Relaxed structures: Pm-3m BaSnO3(110) on Fd-3m Ge(110)

1 cell of BaSnO3(110) on 1 of Ge(110), with [001] along [1-10]; the film is strained by −3.0% and −3.0% in the plane and +2.0% along its normal. The learned potential PET-MAD placed the film on the substrate, for up to three pairs of terminations. DFT then relaxed up to 6 Å on each side of the interface, with the rest of the substrate held and the rest of the film rigid, and the same atoms of each slab alone.

The interface (7 Ba, 22 Ge, 2 H, 21 O and 7 Sn atoms), relaxed in r2SCAN+rVV10:
59
Lattice="4.0008 0 0 0 5.658 0 0 0 57.6" pbc="T T F"
H 0.011 1.942 7.247
H 2.002 5.136 7.244
Ge 0.004 2.852 8.489
Ge 2.004 4.229 8.489
Ge 2.004 0.001 10.461
Ge 0.004 1.418 10.46
Ge 0.002 2.829 12.463
Ge 2.003 4.246 12.463
Ge 2 0 14.464
Ge 0 1.415 14.464
Ge 0 2.829 16.464
Ge 2 4.244 16.464
Ge 2 0 18.465
Ge 0 1.415 18.465
Ge 0 2.829 20.465
Ge 2 4.244 20.465
Ge 2 0 22.465
Ge 0 1.415 22.465
Ge 3.972 2.835 24.458
Ge 1.971 4.242 24.478
Ge 3.938 1.381 26.42
Ge 1.946 5.657 26.489
Ge 3.995 2.892 28.317
Ge 1.903 4.327 28.549
O 0.532 2.015 29.875
Sn 0.827 3.593 31.245
Ba 2.748 0.792 31.311
O 2.83 3.619 31.467
O 0.782 5.076 32.705
O 0.829 2.199 32.759
Sn 0.801 0.79 34.241
O 2.802 0.782 34.238
Ba 2.809 3.619 34.236
O 0.802 2.203 35.722
O 0.802 5.032 35.722
Ba 2.803 0.788 37.209
Sn 0.802 3.617 37.209
O 2.803 3.617 37.209
O 0.802 2.203 38.696
O 0.802 5.032 38.696
Sn 0.802 0.788 40.184
O 2.803 0.788 40.184
Ba 2.803 3.617 40.184
O 0.802 2.203 41.671
O 0.802 5.032 41.671
Ba 2.803 0.788 43.158
Sn 0.802 3.617 43.158
O 2.803 3.617 43.158
O 0.802 2.203 44.645
O 0.802 5.032 44.645
Sn 0.802 0.788 46.143
O 2.803 0.78 46.132
Ba 2.802 3.639 46.089
O 0.803 2.321 47.468
O 0.801 5.129 47.746
Sn 0.803 3.555 49.05
O 2.803 3.937 49.246
Ba 2.802 0.909 49.281
O 0.801 2.076 50.317

The strained slab of Pm-3m BaSnO3(110) alone (7 Ba, 21 O and 7 Sn atoms), relaxed in r2SCAN+rVV10:
35
Lattice="4.0008 0 0 0 5.658 0 0 0 33.6" pbc="T T F"
O 0.703 2.058 6.67
Ba 2.704 0.863 7.679
O 2.704 3.882 7.774
Sn 0.703 3.517 7.945
O 0.703 5.087 9.242
O 0.703 2.276 9.518
Sn 0.703 0.749 10.841
O 2.704 0.743 10.864
Ba 2.704 3.602 10.888
O 0.703 2.167 12.338
O 0.703 4.996 12.338
Ba 2.704 0.752 13.826
Sn 0.703 3.581 13.826
O 2.704 3.581 13.826
O 0.703 2.167 15.313
O 0.703 4.996 15.313
Sn 0.703 0.752 16.8
O 2.704 0.752 16.8
Ba 2.704 3.581 16.8
O 0.703 2.167 18.287
O 0.703 4.996 18.287
Ba 2.704 0.752 19.774
Sn 0.703 3.581 19.774
O 2.704 3.581 19.774
O 0.703 2.167 21.261
O 0.703 4.996 21.261
O 2.704 0.744 22.748
Ba 2.703 3.602 22.705
Sn 0.703 0.752 22.759
O 0.704 2.285 24.084
O 0.702 5.093 24.363
Sn 0.704 3.519 25.666
Ba 2.703 0.873 25.898
O 2.704 3.901 25.862
O 0.702 2.04 26.934
